Relaxed structures from a DFT study of CoCp(CO)2 adsorbed on α-cristobalite SiO2(101) with 2.4 OSiMe3 and 2.4 OH per nm²

They can include metastable forms and reference structures, such as a clean host or a free molecule. Learned potentials proposed many of the starting structures, and made any amorphous part.

A slab (C19CoH53O66Si36), relaxed in r2SCAN+rVV10 with the first 40 atoms held:
175
Lattice="12.8567 0 0 -2.0524 12.6918 0 0 0 33" pbc="T T F"
H 7.08 2.814 5
H 3.353 5.987 5
H -0.375 9.16 5
H 8.755 12.333 5
H 1.73 0.184 5.474
H 10.859 3.357 5.474
H 7.132 6.53 5.474
H 3.405 9.703 5.474
O 5.86 1.102 6.332
O 2.133 4.275 6.332
O 11.262 7.448 6.332
O 7.535 10.621 6.332
Si 6.589 2.542 6.355
Si 2.862 5.715 6.355
Si -0.866 8.888 6.355
Si 8.264 12.061 6.355
Si 2.254 0.294 6.843
O 9.267 0.518 6.773
Si 11.383 3.467 6.843
O 5.539 3.691 6.773
Si 7.656 6.64 6.843
O 1.812 6.864 6.773
Si 3.929 9.813 6.843
O 10.941 10.037 6.773
O 0 2.816 6.898
O 9.129 5.989 6.898
O 5.402 9.162 6.898
O 1.675 12.335 6.898
Si 5.232 0.017 7.345
O 2.383 1.84 7.29
Si 1.505 3.19 7.345
O 11.512 5.013 7.29
Si 10.634 6.363 7.345
O 7.785 8.186 7.29
Si 6.907 9.536 7.345
O 4.058 11.358 7.29
O 7.806 2.577 7.414
O 4.078 5.75 7.414
O 0.351 8.923 7.414
O 9.48 12.096 7.414
Si 9.104 1.724 7.832
Si 5.376 4.892 7.846
Si 1.648 8.067 7.842
O 10.411 2.672 7.866
O 6.682 5.845 7.866
O 2.957 9.014 7.866
Si 10.777 11.235 7.854
O -0.773 12.188 7.866
O 5.276 0.641 8.834
O 1.553 3.801 8.845
O 10.679 7.001 8.83
O 6.909 10.136 8.855
O 8.882 1.129 9.308
O 5.179 4.297 9.333
O 1.432 7.483 9.329
O 10.575 10.642 9.344
O 9.588 5.07 10.196
O 2.14 11.39 10.215
Si 4.838 0.179 10.316
O 0.502 1.868 10.262
Si 1.135 3.352 10.34
Si 10.242 6.546 10.315
O 5.861 8.228 10.316
Si 6.497 9.713 10.362
O 11.101 0.585 10.644
Si 9.606 1.172 10.746
O 7.367 3.761 10.74
O 3.617 6.931 10.709
Si 5.856 4.32 10.8
Si 2.118 7.519 10.788
O -0.112 10.102 10.757
Si -1.622 10.67 10.822
O 3.721 1.194 10.888
O 0.02 4.366 10.924
O 9.139 7.566 10.904
O 5.404 10.731 10.983
O 6.112 0.243 11.3
Si 12.56 0.886 11.276
O 9.691 2.684 11.327
O 2.403 3.406 11.338
Si 8.869 4.072 11.25
O 11.518 6.565 11.299
Si 5.085 7.218 11.317
O 7.785 9.77 11.331
Si 1.385 10.424 11.28
O 5.906 5.827 11.398
O 2.188 9.023 11.388
O -1.554 12.181 11.404
O 8.733 0.256 11.73
O 4.992 3.369 11.77
Si -0.093 5.692 11.843
O 1.254 6.583 11.77
O 10.358 9.741 11.809
Si 3.637 2.491 11.851
Si 9.004 8.86 11.872
Si 5.317 12.09 11.861
O 8.916 4.702 12.746
O 12.468 1.524 12.764
O 5.032 7.787 12.835
O 1.406 11.101 12.753
H 12.106 2.41 12.857
H 8.418 5.51 12.902
H 0.948 11.94 12.869
H 4.458 8.528 13.052
O 3.411 1.985 13.361
O -0.308 5.257 13.377
O 8.721 8.354 13.366
O 5.144 11.799 13.432
H 7.693 2.252 13.488
H -0.102 8.315 13.545
H 11.039 7.984 13.801
H 6.04 1.865 13.964
H 3.597 5.021 13.976
H 9.967 0.729 14.18
H 6.668 6.174 14.209
H 6.319 9.856 14.184
C 7.081 1.837 14.292
C -0.833 7.921 14.259
H 0.836 3.432 14.479
H 5.082 4.227 14.501
Si 7.63 0.103 14.703
C 4.028 4.378 14.748
O 2.884 9.336 14.697
O -0.691 11.741 14.729
Si 3.185 2.717 14.841
Si -0.363 6.196 14.756
Si 8.012 8.146 14.847
C 9.482 0.108 14.935
H 2.066 6.644 14.87
H 7.871 11.803 14.869
H 8.175 5.633 14.988
C 7.396 6.395 14.995
H 0.941 1.769 15.052
H -0.812 8.586 15.125
C 6.581 9.307 15.088
H 7.188 2.507 15.15
C 1.359 2.772 15.172
H 10.291 5.286 15.409
H 5.689 8.759 15.401
C 2.11 9.768 15.43
C 0.002 11.176 15.453
C 1.306 6.294 15.572
H 3.98 4.921 15.693
H 9.738 0.521 15.916
C 11.278 5.334 15.871
H 6.86 6.298 15.945
H 6.818 10.038 15.864
H 11.612 4.307 16.039
H 1.638 5.348 15.994
H 9.716 9.508 16.007
H 3.621 12.08 16.028
H 3.664 0.644 16.122
H 5.064 1.72 16.138
C 3.976 1.69 16.174
H 1.152 3.11 16.191
H 10.088 7.792 16.198
C 9.278 8.518 16.166
C 4.696 12.14 16.206
H 1.251 7.032 16.378
H 5.042 11.139 16.467
Co 0.988 10.357 16.594
H 11.181 5.817 16.846
H 6.911 0.104 17.066
H 3.665 2.08 17.149
H 8.785 8.521 17.143
H -0.23 8.197 18.012
C 0.289 9.134 18.139
H -1.353 10.637 18.125
H 2.443 8.542 18.151
C 1.699 9.321 18.215
C -0.299 10.421 18.204
C 1.974 10.72 18.404
C 0.744 11.398 18.389
H 2.953 11.165 18.485
H 0.6 12.464 18.463

A slab (C19CoH53O66Si36), relaxed in r2SCAN+rVV10 with the first 40 atoms held:
175
Lattice="12.8567 0 0 -2.0524 12.6918 0 0 0 33" pbc="T T F"
H 7.08 2.814 5
H 3.353 5.987 5
H -0.375 9.16 5
H 8.755 12.333 5
H 1.73 0.184 5.474
H 10.859 3.357 5.474
H 7.132 6.53 5.474
H 3.405 9.703 5.474
O 5.86 1.102 6.332
O 2.133 4.275 6.332
O 11.262 7.448 6.332
O 7.535 10.621 6.332
Si 6.589 2.542 6.355
Si 2.862 5.715 6.355
Si -0.866 8.888 6.355
Si 8.264 12.061 6.355
Si 2.254 0.294 6.843
O 9.267 0.518 6.773
Si 11.383 3.467 6.843
O 5.539 3.691 6.773
Si 7.656 6.64 6.843
O 1.812 6.864 6.773
Si 3.929 9.813 6.843
O 10.941 10.037 6.773
O 0 2.816 6.898
O 9.129 5.989 6.898
O 5.402 9.162 6.898
O 1.675 12.335 6.898
Si 5.232 0.017 7.345
O 2.383 1.84 7.29
Si 1.505 3.19 7.345
O 11.512 5.013 7.29
Si 10.634 6.363 7.345
O 7.785 8.186 7.29
Si 6.907 9.536 7.345
O 4.058 11.358 7.29
O 7.806 2.577 7.414
O 4.078 5.75 7.414
O 0.351 8.923 7.414
O 9.48 12.096 7.414
Si 9.104 1.724 7.832
Si 5.376 4.892 7.846
Si 1.649 8.068 7.842
O 10.411 2.672 7.866
O 6.682 5.845 7.866
O 2.957 9.014 7.866
Si 10.777 11.235 7.854
O -0.774 12.188 7.866
O 5.279 0.639 8.835
O 1.551 3.8 8.846
O 10.68 7.002 8.829
O 6.91 10.137 8.854
O 8.883 1.128 9.308
O 5.179 4.298 9.333
O 1.432 7.484 9.329
O 10.574 10.641 9.343
O 9.595 5.067 10.194
O 2.145 11.385 10.212
Si 4.843 0.174 10.317
O 0.507 1.865 10.265
Si 1.139 3.349 10.342
Si 10.246 6.543 10.314
O 5.87 8.224 10.314
Si 6.502 9.71 10.361
O 11.103 0.585 10.643
Si 9.608 1.17 10.745
O 7.372 3.762 10.732
O 3.621 6.933 10.703
Si 5.859 4.318 10.798
Si 2.122 7.518 10.786
O -0.11 10.1 10.752
Si -1.62 10.667 10.821
O 3.724 1.187 10.89
O 0.024 4.36 10.933
O 9.143 7.561 10.907
O 5.407 10.724 10.985
Si 8.872 4.07 11.247
O 6.115 0.235 11.304
Si 12.562 0.884 11.277
O 9.692 2.681 11.328
O 2.411 3.403 11.336
O 11.524 6.563 11.296
Si 5.09 7.216 11.314
O 7.791 9.768 11.328
Si 1.386 10.422 11.278
O 5.907 5.822 11.4
O 2.189 9.021 11.39
O -1.552 12.177 11.403
O 8.737 0.251 11.728
O 5 3.361 11.767
Si -0.088 5.691 11.845
O 1.261 6.579 11.768
O 10.363 9.737 11.809
Si 3.643 2.486 11.85
Si 9.007 8.857 11.872
Si 5.323 12.083 11.863
O 8.916 4.702 12.742
O 1.403 11.104 12.749
O 12.471 1.519 12.766
O 5.034 7.787 12.831
H 12.104 2.403 12.861
H 8.427 5.516 12.895
H 0.943 11.944 12.859
H 4.477 8.545 13.037
O 3.42 1.985 13.362
O -0.303 5.27 13.383
O 8.721 8.353 13.365
O 5.157 11.789 13.435
H 7.754 2.237 13.506
H -0.083 8.337 13.515
H 11.063 8 13.795
H 6.087 1.867 13.946
H 3.652 5.021 13.966
H 10.008 0.539 14.143
C -0.803 7.945 14.242
H 6.353 9.884 14.228
C 7.121 1.826 14.296
H 6.716 6.147 14.268
H 0.864 3.458 14.472
H 5.123 4.206 14.495
Si 7.64 0.084 14.712
C 4.071 4.373 14.741
Si -0.321 6.228 14.749
O 2.876 9.364 14.696
O -0.703 11.765 14.71
Si 3.207 2.725 14.84
H 2.113 6.658 14.792
Si 8.033 8.148 14.856
C 9.487 0.065 14.977
H 8.256 5.637 15.001
C 7.463 6.384 15.032
H 0.954 1.8 15.061
H -0.775 8.619 15.101
C 6.563 9.262 15.098
H 7.84 11.751 15.092
H 7.217 2.492 15.158
C 1.381 2.8 15.171
H 5.665 8.676 15.299
C 2.101 9.8 15.425
C -0.009 11.207 15.438
H 10.348 5.333 15.471
C 1.369 6.328 15.52
H 4.031 4.921 15.684
H 9.735 0.629 15.881
H 1.704 5.386 15.949
C 11.345 5.39 15.909
H 6.734 9.925 15.948
H 6.958 6.28 15.998
H 9.721 9.572 15.963
H 3.608 12.09 16.019
H 3.666 0.652 16.13
H 5.077 1.714 16.132
H 11.681 4.366 16.095
C 3.99 1.695 16.175
H 1.177 3.15 16.186
H 10.133 7.87 16.187
C 9.306 8.577 16.151
C 4.683 12.128 16.204
H 1.345 7.079 16.315
H 5.007 11.119 16.461
Co 0.981 10.4 16.586
H 11.269 5.897 16.874
H 6.905 0.083 17.07
H 3.689 2.093 17.149
H 8.827 8.592 17.135
H -0.015 8.151 18.043
H -1.394 10.455 18.107
H 2.607 8.78 18.18
C 0.399 9.14 18.152
C 1.784 9.479 18.227
C -0.323 10.353 18.193
C 1.91 10.899 18.392
C 0.612 11.44 18.354
H 0.355 12.486 18.401
H 2.834 11.449 18.471

A slab (C19CoH53O66Si36), relaxed in r2SCAN+rVV10 with the first 40 atoms held:
175
Lattice="12.8567 0 0 -2.0524 12.6918 0 0 0 33" pbc="T T F"
H 7.08 2.814 5
H 3.353 5.987 5
H -0.375 9.16 5
H 8.755 12.333 5
H 1.73 0.184 5.474
H 10.859 3.357 5.474
H 7.132 6.53 5.474
H 3.405 9.703 5.474
O 5.86 1.102 6.332
O 2.133 4.275 6.332
O 11.262 7.448 6.332
O 7.535 10.621 6.332
Si 6.589 2.542 6.355
Si 2.862 5.715 6.355
Si -0.866 8.888 6.355
Si 8.264 12.061 6.355
Si 2.254 0.294 6.843
O 9.267 0.518 6.773
Si 11.383 3.467 6.843
O 5.539 3.691 6.773
Si 7.656 6.64 6.843
O 1.812 6.864 6.773
Si 3.929 9.813 6.843
O 10.941 10.037 6.773
O 0 2.816 6.898
O 9.129 5.989 6.898
O 5.402 9.162 6.898
O 1.675 12.335 6.898
Si 5.232 0.017 7.345
O 2.383 1.84 7.29
Si 1.505 3.19 7.345
O 11.512 5.013 7.29
Si 10.634 6.363 7.345
O 7.785 8.186 7.29
Si 6.907 9.536 7.345
O 4.058 11.358 7.29
O 7.806 2.577 7.414
O 4.078 5.75 7.414
O 0.351 8.923 7.414
O 9.48 12.096 7.414
Si 9.104 1.724 7.832
Si 5.377 4.892 7.846
Si 1.648 8.068 7.842
O 10.411 2.672 7.866
O 6.681 5.845 7.866
O 2.957 9.014 7.866
Si 10.777 11.235 7.854
O -0.773 12.188 7.865
O 5.278 0.639 8.834
O 1.55 3.801 8.846
O 10.68 7.002 8.829
O 6.909 10.137 8.855
O 8.882 1.128 9.308
O 5.18 4.298 9.333
O 1.431 7.484 9.329
O 10.577 10.641 9.344
O 9.591 5.07 10.196
O 2.14 11.388 10.213
Si 4.839 0.176 10.316
O 0.501 1.87 10.265
Si 1.134 3.353 10.342
Si 10.243 6.547 10.314
O 5.862 8.227 10.314
Si 6.498 9.712 10.361
O 11.1 0.584 10.644
Si 9.605 1.172 10.745
O 7.369 3.763 10.738
O 3.617 6.93 10.706
Si 5.857 4.32 10.799
Si 2.119 7.519 10.787
O -0.111 10.101 10.762
Si -1.621 10.669 10.824
O 3.721 1.192 10.887
O 0.021 4.367 10.931
O 9.139 7.566 10.902
O 5.403 10.729 10.984
Si 8.871 4.072 11.25
O 6.11 0.238 11.305
Si 12.559 0.885 11.277
O 9.692 2.683 11.326
O 2.405 3.406 11.337
O 11.519 6.569 11.298
Si 5.085 7.218 11.315
O 7.785 9.769 11.331
Si 1.387 10.424 11.281
O 5.905 5.826 11.4
O 2.191 9.023 11.389
O -1.553 12.181 11.402
O 8.732 0.256 11.729
Si 3.638 2.49 11.849
O 4.995 3.366 11.767
Si -0.093 5.696 11.845
O 1.255 6.585 11.771
O 10.358 9.741 11.809
Si 9.004 8.859 11.872
Si 5.318 12.087 11.863
O 8.918 4.7 12.746
O 12.466 1.521 12.766
O 5.029 7.788 12.832
O 1.412 11.102 12.754
H 12.096 2.404 12.861
H 8.431 5.515 12.903
H 0.962 11.947 12.866
H 4.472 8.547 13.038
O 3.414 1.985 13.36
O -0.311 5.272 13.382
O 8.722 8.351 13.364
O 5.151 11.794 13.435
H 7.719 2.248 13.504
H -0.093 8.344 13.537
H 11.053 8.004 13.813
H 6.058 1.862 13.952
H 3.643 5.02 13.966
H 9.988 0.595 14.14
H 6.696 6.156 14.241
H 6.353 9.888 14.202
C 7.093 1.831 14.296
C -0.813 7.944 14.258
H 0.851 3.451 14.462
H 5.112 4.205 14.501
Si 7.631 0.094 14.71
C 4.06 4.373 14.742
O 2.851 9.341 14.74
O -0.765 11.677 14.68
Si 3.195 2.724 14.837
Si -0.331 6.223 14.754
H 2.105 6.639 14.788
Si 8.02 8.149 14.85
C 9.479 0.095 14.966
H 8.219 5.637 15.004
C 7.43 6.39 15.017
H 0.945 1.794 15.052
H -0.787 8.607 15.126
C 6.566 9.284 15.084
H 7.849 11.785 15.055
H 7.188 2.498 15.158
C 1.368 2.795 15.163
H 5.663 8.715 15.311
C -0.049 11.172 15.425
H 10.334 5.339 15.481
C 1.361 6.32 15.521
C 2.082 9.803 15.461
H 4.015 4.922 15.685
H 9.725 0.642 15.882
C 11.335 5.384 15.912
H 6.756 9.965 15.915
H 1.692 5.382 15.962
H 6.908 6.292 15.974
H 9.709 9.551 15.983
H 3.61 12.089 16.024
H 3.657 0.642 16.102
H 5.058 1.718 16.147
H 11.664 4.357 16.09
C 3.97 1.687 16.172
H 1.161 3.144 16.178
H 10.106 7.843 16.199
C 9.285 8.557 16.159
C 4.685 12.133 16.207
H 1.343 7.082 16.306
H 5.017 11.126 16.463
Co 0.975 10.458 16.604
H 11.273 5.888 16.88
H 6.908 0.088 17.072
H 3.647 2.064 17.147
H 8.795 8.568 17.137
H -1.354 10.003 18.161
C -0.294 10.192 18.237
H -0.196 12.437 18.224
H 0.591 8.153 18.262
C 0.724 9.223 18.28
H 2.953 9.458 18.31
C 1.978 9.921 18.309
C 0.327 11.495 18.27
C 1.727 11.325 18.35
H 2.47 12.105 18.375

A slab (C19CoH53O66Si36), relaxed in r2SCAN+rVV10 with the first 40 atoms held:
175
Lattice="12.8567 0 0 -2.0524 12.6918 0 0 0 33" pbc="T T F"
H 7.08 2.814 5
H 3.353 5.987 5
H -0.375 9.16 5
H 8.755 12.333 5
H 1.73 0.184 5.474
H 10.859 3.357 5.474
H 7.132 6.53 5.474
H 3.405 9.703 5.474
O 5.86 1.102 6.332
O 2.133 4.275 6.332
O 11.262 7.448 6.332
O 7.535 10.621 6.332
Si 6.589 2.542 6.355
Si 2.862 5.715 6.355
Si -0.866 8.888 6.355
Si 8.264 12.061 6.355
Si 2.254 0.294 6.843
O 9.267 0.518 6.773
Si 11.383 3.467 6.843
O 5.539 3.691 6.773
Si 7.656 6.64 6.843
O 1.812 6.864 6.773
Si 3.929 9.813 6.843
O 10.941 10.037 6.773
O 0 2.816 6.898
O 9.129 5.989 6.898
O 5.402 9.162 6.898
O 1.675 12.335 6.898
Si 5.232 0.017 7.345
O 2.383 1.84 7.29
Si 1.505 3.19 7.345
O 11.512 5.013 7.29
Si 10.634 6.363 7.345
O 7.785 8.186 7.29
Si 6.907 9.536 7.345
O 4.058 11.358 7.29
O 7.806 2.577 7.414
O 4.078 5.75 7.414
O 0.351 8.923 7.414
O 9.48 12.096 7.414
Si 9.106 1.724 7.832
Si 5.377 4.893 7.84
Si 1.649 8.066 7.844
O 10.412 2.673 7.865
O 6.682 5.845 7.865
O 2.956 9.016 7.866
Si 10.776 11.235 7.853
O -0.773 12.187 7.866
O 5.25 0.641 8.838
O 1.56 3.805 8.842
O 10.695 6.994 8.837
O 6.91 10.146 8.85
O 8.901 1.125 9.309
O 5.177 4.287 9.32
O 1.442 7.477 9.331
O 10.565 10.643 9.342
O 9.643 5.037 10.18
O 2.162 11.377 10.238
Si 4.865 0.165 10.331
O 0.573 1.839 10.26
Si 1.181 3.335 10.339
Si 10.28 6.518 10.325
O 5.887 8.204 10.273
Si 6.513 9.691 10.352
O 11.146 0.601 10.629
Si 9.638 1.156 10.74
O 7.404 3.758 10.671
O 3.632 6.931 10.714
O -0.107 10.083 10.714
Si 5.894 4.311 10.765
Si 2.128 7.505 10.792
Si -1.616 10.65 10.813
O 9.174 7.521 10.938
O 3.759 1.151 10.983
O 0.06 4.323 10.95
O 5.422 10.69 11.004
Si 8.892 4.056 11.225
O 6.171 0.228 11.267
Si 12.605 0.877 11.271
O 9.7 2.662 11.34
O 2.471 3.402 11.305
O 11.551 6.519 11.318
Si 5.114 7.209 11.293
O 7.815 9.738 11.3
Si 1.378 10.405 11.275
O 5.94 5.816 11.362
O 2.176 9.007 11.399
O -1.538 12.154 11.415
O 8.791 0.2 11.707
O 5.063 3.347 11.747
O 1.278 6.556 11.773
O 10.379 9.715 11.808
Si 3.693 2.504 11.87
Si -0.057 5.651 11.868
Si 9.02 8.835 11.878
Si 5.357 12.066 11.856
O 8.902 4.706 12.712
O 12.531 1.521 12.758
H 12.188 2.416 12.846
O 5.11 7.796 12.797
O 1.327 11.092 12.75
H 0.989 11.994 12.772
H 8.361 5.488 12.862
H 4.406 8.372 13.114
H 7.755 2.208 13.269
O 3.469 2.11 13.416
O -0.241 5.195 13.399
O 8.714 8.377 13.381
O 5.167 11.829 13.434
H 2.703 5.229 13.62
H -0.125 8.156 13.693
H 4.439 4.917 13.77
H 10.983 7.923 13.809
H 6.163 1.975 13.99
H 6.619 6.163 14.033
H 6.155 9.752 14.132
H 10.072 0.907 14.231
C 7.235 1.895 14.176
C 3.476 4.832 14.282
C -0.933 7.787 14.336
O 2.978 9.023 14.429
H 7.961 11.853 14.415
Si 7.742 0.166 14.649
H 0.736 3.134 14.741
H -0.553 10.784 14.72
C 9.607 0.099 14.799
Si 3.206 3.055 14.774
Si -0.569 6.028 14.811
Si 7.924 8.128 14.82
H 10.08 4.93 14.911
C 7.26 6.388 14.889
H 7.502 2.613 14.957
H 8.037 5.628 14.976
C 6.557 9.359 15.063
H 1.432 12.554 15.082
H 3.529 5.474 15.163
H -0.938 8.42 15.224
H 1.318 1.563 15.279
C 2.364 9.509 15.275
C 1.489 2.639 15.357
C 10.914 5.057 15.603
H 1.69 6.711 15.552
H 5.728 8.899 15.608
H 6.918 10.2 15.656
C -0.154 11.082 15.678
H 9.926 0.199 15.84
H 11.291 4.058 15.845
H 6.627 6.303 15.777
C 0.914 12.032 15.872
H 5.373 3.23 15.954
C 0.881 6.111 15.971
H 3.776 12.161 16.042
H 4.751 1.592 16.104
C 4.463 2.643 16.091
H 9.572 9.407 16.111
H 9.952 7.681 16.23
C 9.141 8.407 16.203
C 4.842 12.321 16.214
H 1.281 5.142 16.265
H 1.326 2.927 16.398
H 10.546 5.5 16.53
Co 1.482 10.172 16.584
H 5.242 11.385 16.607
H 0.54 6.621 16.877
C -0.541 10.592 16.94
H 7.004 0.394 16.988
H 4.052 2.89 17.074
H -1.305 9.858 17.142
H 8.611 8.363 17.16
C 1.177 12.132 17.255
H 3.978 0.055 17.727
C 2.22 9.089 17.687
C 0.31 11.206 17.913
O 2.722 8.356 18.42
H 0.291 11.011 18.974

A slab (C19CoH53O66Si36), relaxed in r2SCAN+rVV10 with the first 40 atoms held:
175
Lattice="12.8567 0 0 -2.0524 12.6918 0 0 0 33" pbc="T T F"
H 7.08 2.814 5
H 3.353 5.987 5
H -0.375 9.16 5
H 8.755 12.333 5
H 1.73 0.184 5.474
H 10.859 3.357 5.474
H 7.132 6.53 5.474
H 3.405 9.703 5.474
O 5.86 1.102 6.332
O 2.133 4.275 6.332
O 11.262 7.448 6.332
O 7.535 10.621 6.332
Si 6.589 2.542 6.355
Si 2.862 5.715 6.355
Si -0.866 8.888 6.355
Si 8.264 12.061 6.355
Si 2.254 0.294 6.843
O 9.267 0.518 6.773
Si 11.383 3.467 6.843
O 5.539 3.691 6.773
Si 7.656 6.64 6.843
O 1.812 6.864 6.773
Si 3.929 9.813 6.843
O 10.941 10.037 6.773
O 0 2.816 6.898
O 9.129 5.989 6.898
O 5.402 9.162 6.898
O 1.675 12.335 6.898
Si 5.232 0.017 7.345
O 2.383 1.84 7.29
Si 1.505 3.19 7.345
O 11.512 5.013 7.29
Si 10.634 6.363 7.345
O 7.785 8.186 7.29
Si 6.907 9.536 7.345
O 4.058 11.358 7.29
O 7.806 2.577 7.414
O 4.078 5.75 7.414
O 0.351 8.923 7.414
O 9.48 12.096 7.414
Si 9.103 1.72 7.84
Si 5.376 4.891 7.847
Si 1.649 8.071 7.835
O 10.41 2.67 7.867
O 6.682 5.843 7.866
O 2.958 9.015 7.865
Si 10.777 11.235 7.854
O -0.773 12.189 7.865
O 5.283 0.633 8.838
O 10.669 6.991 8.833
O 6.985 10.142 8.842
O 1.503 3.807 8.854
O 8.881 1.117 9.316
O 5.169 4.296 9.332
O 1.417 7.495 9.318
O 10.577 10.651 9.347
O 9.591 5.072 10.248
O 5.888 8.212 10.228
O 2.086 11.401 10.2
Si 4.811 0.176 10.31
O 0.429 1.898 10.265
Si 10.239 6.553 10.325
Si 6.519 9.696 10.321
Si 1.092 3.371 10.359
O 3.628 6.959 10.645
O 11.054 0.561 10.724
O 7.351 3.772 10.741
Si 9.557 1.156 10.779
Si 5.839 4.327 10.804
Si 2.131 7.537 10.761
O -0.137 10.102 10.802
Si -1.641 10.686 10.834
O 5.389 10.73 10.831
O 3.708 1.21 10.868
O 9.137 7.583 10.899
O 0.003 4.369 11.032
O 6.062 0.199 11.33
Si 12.531 0.899 11.295
O 2.381 3.401 11.331
Si 8.846 4.068 11.282
O 11.526 6.601 11.293
Si 5.097 7.24 11.256
Si 1.37 10.432 11.288
O 9.645 2.666 11.353
O 5.88 5.835 11.395
O 2.187 9.039 11.372
O 7.737 9.743 11.377
O -1.565 12.201 11.407
O 1.284 6.586 11.735
O 8.659 0.241 11.755
Si 3.618 2.497 11.846
O 4.972 3.379 11.777
O 10.315 9.78 11.818
Si 5.278 12.012 11.809
Si -0.09 5.751 11.882
Si 8.99 8.856 11.895
O 5.033 7.871 12.746
O 12.49 1.547 12.784
O 8.877 4.663 12.788
O 1.43 11.106 12.766
H 12.197 2.46 12.86
H 4.718 8.773 12.868
H 1.058 11.988 12.877
H 8.504 5.534 12.952
O 3.394 1.965 13.345
H 0.091 8.589 13.259
O 5.083 11.473 13.311
O 8.757 8.319 13.382
O -0.289 5.497 13.46
H 9.997 0.24 13.821
H 11.312 8.319 13.853
H 5.839 1.508 13.972
H 7.595 1.691 14.035
C -0.491 8.278 14.129
H 2.466 6.83 14.162
H 1.079 3.79 14.324
H 4.126 4.836 14.322
H 6.407 9.695 14.487
C 6.727 1.286 14.565
H 8.455 11.428 14.552
Si 0.047 6.589 14.695
C 8.36 12.502 14.741
H 7.301 5.869 14.811
Si 4.903 12.158 14.806
H 11.392 0.246 14.906
H 0.799 2.164 14.943
Si 3.194 2.601 14.878
H 5.388 3.737 14.876
H -0.317 9.022 14.91
C 4.356 4.05 15.045
Si 8.266 8.147 14.961
C 1.41 3.061 15.065
H 9.042 5.755 15.112
C 1.871 6.65 15.06
H 5.81 8.141 15.069
H 2.678 11.172 15.113
C 6.586 8.895 15.205
H 11.088 2.715 15.333
C 8.142 6.327 15.341
H 6.666 1.811 15.519
H 2.231 5.737 15.532
H 3.966 10.129 15.721
C 3.617 11.164 15.669
O 6.298 11.954 15.667
H 2.063 7.476 15.752
H 9.753 9.978 15.753
C 9.437 0.045 15.857
H 3.007 0.351 15.874
H 4.297 4.493 16.042
C 3.55 1.267 16.122
H 1.208 3.468 16.058
H 10.916 5.993 16.071
H 10.452 8.404 16.126
C 9.517 8.962 16.075
H 4.605 1.018 16.217
C -0.86 6.02 16.212
H 6.493 9.325 16.203
C 10.952 2.55 16.392
H 7.936 6.211 16.41
H -0.544 5.019 16.509
H 3.44 11.512 16.687
H 12.431 0.931 16.857
H 9.33 3.994 16.91
H -0.65 6.695 17.046
H 3.201 1.594 17.105
H 9.109 9.026 17.087
Co 9.627 1.185 17.196
C 11.665 1.609 17.198
C 10.024 3.23 17.223
C 8.15 0.717 17.9
O 7.131 0.426 18.361
C 11.177 1.703 18.524
C 10.16 2.701 18.537
H 11.5 1.112 19.366
H 9.561 2.977 19.392
